Relaxed point defects in Y6Co2Zn (Immm)

Each is one defect in a periodic cell, named by the atoms that it adds and removes. Nearby atoms may have rearranged, and its site needn't be the most stable one. Unless it was free, the lattice is the bulk crystal's, which may come from another functional.

One Y vacancy (Co16Y47Zn8, net moment 0.5 μB), relaxed in r2SCAN:
71
Lattice="9.391 9.6012 0 9.391 -9.6012 0 -9.391 0 -9.9252" pbc="T T T"
Y -2.894 -2.979 -9.918
Y 2.894 -2.979 -9.918
Co 0 -0.86 -9.914
Zn -4.695 -0.116 -9.918
Zn 4.695 -0.116 -9.918
Y -2.543 3.082 -9.864
Y 2.543 3.082 -9.864
Y -2.849 6.604 -9.861
Y 2.849 6.604 -9.861
Co 0 8.775 -9.866
Zn 0 -5.15 -9.788
Co 0 1.444 -9.825
Zn 0 4.607 -9.801
Co 4.631 -4.873 -8.705
Co 4.76 4.728 -8.705
Y -7.51 0.038 -8.085
Y -1.903 0.009 -8.128
Y 1.903 0.009 -8.128
Y 7.51 0.038 -8.085
Y 0 -2.786 -7.987
Y 0 6.784 -7.795
Y -4.711 1.885 -7.419
Y 4.711 1.885 -7.419
Y 0 2.877 -7.35
Y 4.643 -2.047 -6.955
Y 4.748 7.554 -6.955
Y 2.539 -4.917 -6.758
Y 6.852 4.684 -6.758
Y 6.562 -4.854 -6.682
Y 2.829 4.747 -6.682
Co 9.391 -0.298 -6.033
Co 0 0.096 -6.024
Zn 4.504 -9.403 -4.979
Co 4.506 -6.287 -5.027
Co 4.58 -3.995 -4.995
Y -1.8 -1.888 -4.953
Y 1.8 -1.888 -4.953
Zn 4.887 0.198 -4.979
Y 7.432 1.732 -4.967
Y 11.35 1.732 -4.967
Co 4.885 3.314 -5.027
Co 4.811 5.607 -4.995
Zn 9.391 -4.708 -4.915
Y 7.512 -1.865 -4.917
Y 11.269 -1.865 -4.917
Y -2.228 1.626 -4.929
Y 2.228 1.626 -4.929
Zn 9.391 4.951 -4.759
Co 9.391 0.036 -3.867
Co 0 0.064 -3.853
Y 6.496 -4.829 -3.155
Y 2.895 4.772 -3.155
Y 2.8 -4.82 -3.126
Y 6.591 4.782 -3.126
Y 4.66 -1.965 -2.94
Y 4.731 7.636 -2.94
Y 9.391 -6.72 -2.516
Y 4.767 1.875 -2.503
Y 14.015 1.875 -2.503
Y 9.391 2.899 -2.326
Y 9.391 6.76 -1.95
Y 9.391 -2.943 -1.935
Y 7.52 -0.032 -1.783
Y 11.262 -0.032 -1.783
Y 1.911 -0.004 -1.749
Y 16.871 -0.004 -1.749
Co 4.671 -4.914 -0.966
Co 4.72 4.687 -0.966
Co 9.391 -8.12 -0.091
Y 6.813 -6.515 -0.014
Y 11.969 -6.515 -0.014

One Co vacancy (Co15Y48Zn8, net moment 1.1 μB), relaxed in r2SCAN:
71
Lattice="9.391 9.6012 0 9.391 -9.6012 0 -9.391 0 -9.9252" pbc="T T T"
Co 4.713 -4.827 -8.84
Co 4.678 4.774 -8.84
Y -7.593 -0.034 -8.162
Y 7.593 -0.034 -8.162
Y -1.885 0.014 -8.121
Y 1.885 0.014 -8.121
Y 0 -2.831 -7.836
Y 0 6.689 -7.722
Y 0 2.888 -7.519
Y 0 -6.616 -7.404
Y -4.731 1.892 -7.423
Y 4.731 1.892 -7.423
Y -4.729 -1.948 -7.022
Y 4.729 -1.948 -7.022
Y 2.823 -4.778 -6.765
Y 6.568 4.823 -6.765
Y 6.586 -4.82 -6.735
Y 2.805 4.781 -6.735
Co 9.391 0.104 -6.081
Co 0 0.072 -6.041
Zn 4.695 -9.405 -4.963
Co 4.695 -6.222 -4.963
Zn 0 -4.734 -4.974
Zn 9.391 -4.734 -4.951
Co 4.695 -3.923 -4.963
Y -1.889 -1.756 -4.979
Y 1.889 -1.756 -4.979
Zn 4.695 0.196 -4.963
Y 7.259 1.725 -4.979
Y 11.523 1.725 -4.979
Co 4.695 3.379 -4.963
Co 4.695 5.678 -4.963
Y 7.502 -1.756 -4.946
Y 11.28 -1.756 -4.946
Y -2.132 1.725 -4.947
Y 2.132 1.725 -4.947
Co 9.391 0.072 -3.884
Co 0 0.104 -3.844
Y 2.805 -4.82 -3.19
Y 6.568 -4.778 -3.161
Y 2.823 4.823 -3.161
Y 6.586 4.781 -3.19
Y 4.662 -1.948 -2.903
Y 14.12 -1.948 -2.903
Y 9.391 -6.616 -2.521
Y 4.66 1.892 -2.502
Y 14.122 1.892 -2.502
Y 9.391 2.888 -2.406
Y 9.391 6.689 -2.203
Y 9.391 -2.831 -2.089
Y 1.798 -0.034 -1.763
Y 7.506 0.014 -1.804
Y 11.276 0.014 -1.804
Y 16.984 -0.034 -1.763
Co 4.678 -4.827 -1.085
Co 4.713 4.774 -1.085
Y 6.761 -6.4 0
Y 12.021 -6.4 0
Zn 9.391 -4.887 0
Y 6.53 -2.917 0
Y 12.252 -2.917 0
Co 9.391 -0.96 0
Zn 4.65 -0.087 0
Zn 14.132 -0.087 0
Co 9.391 1.317 0
Y 6.819 3.097 0
Y 11.963 3.097 0
Zn 9.391 4.715 0
Y 6.666 6.619 0
Y 12.116 6.619 0
Co 9.391 8.136 0

One Zn vacancy (Co16Y48Zn7, net moment 1.3 μB), relaxed in r2SCAN:
71
Lattice="9.391 9.6012 0 9.391 -9.6012 0 -9.391 0 -9.9252" pbc="T T T"
Y 2.72 -6.567 -9.871
Y -2.72 -3.034 -9.871
Y -2.72 3.034 -9.871
Y 2.72 6.567 -9.871
Zn -4.695 0 -9.842
Co 4.695 -4.754 -8.84
Co 4.695 4.754 -8.84
Y -7.507 0 -8.136
Y -1.884 0 -8.136
Y 1.903 0 -8.147
Y 7.488 0 -8.147
Y -0.044 -6.735 -7.702
Y 0.044 -2.866 -7.702
Y 0.044 2.866 -7.702
Y -0.044 6.735 -7.702
Y 4.695 -1.941 -7.247
Y 4.695 1.941 -7.247
Y -4.695 -1.852 -6.982
Y -4.695 1.852 -6.982
Y 2.814 -4.829 -6.75
Y 6.577 -4.829 -6.75
Y 2.814 4.829 -6.75
Y 6.577 4.829 -6.75
Co 0.051 0 -6.051
Co 9.34 0 -6.051
Co 4.695 -5.858 -4.963
Zn 0 -4.801 -4.963
Co 4.695 -3.564 -4.963
Y -1.847 -1.788 -4.963
Y 2.057 -1.763 -4.963
Y 7.334 -1.763 -4.963
Y 11.238 -1.788 -4.963
Zn 4.695 0 -4.963
Y -1.847 1.788 -4.963
Y 2.057 1.763 -4.963
Y 7.334 1.763 -4.963
Y 11.238 1.788 -4.963
Co 4.695 3.564 -4.963
Zn 0 4.801 -4.963
Co 4.695 5.858 -4.963
Co 0.051 0 -3.874
Co 9.34 0 -3.874
Y 2.814 -4.829 -3.175
Y 6.577 -4.829 -3.175
Y 2.814 4.829 -3.175
Y 6.577 4.829 -3.175
Y 14.086 -1.852 -2.943
Y 14.086 1.852 -2.943
Y 4.695 -1.941 -2.678
Y 4.695 1.941 -2.678
Y 9.435 -6.735 -2.224
Y 9.347 -2.866 -2.224
Y 9.347 2.866 -2.224
Y 9.435 6.735 -2.224
Y 1.903 0 -1.778
Y 7.488 0 -1.778
Y 11.275 0 -1.79
Y 16.898 0 -1.79
Co 4.695 -4.754 -1.085
Co 4.695 4.754 -1.085
Y 6.671 -6.567 -0.054
Y 12.111 -3.034 -0.054
Zn 14.086 0 -0.083
Y 12.111 3.034 -0.054
Y 6.671 6.567 -0.054
Co 9.391 -8.469 0
Zn 9.391 -4.801 0
Co 9.391 -1.132 0
Co 9.391 1.132 0
Zn 9.391 4.801 0
Co 9.391 8.469 0
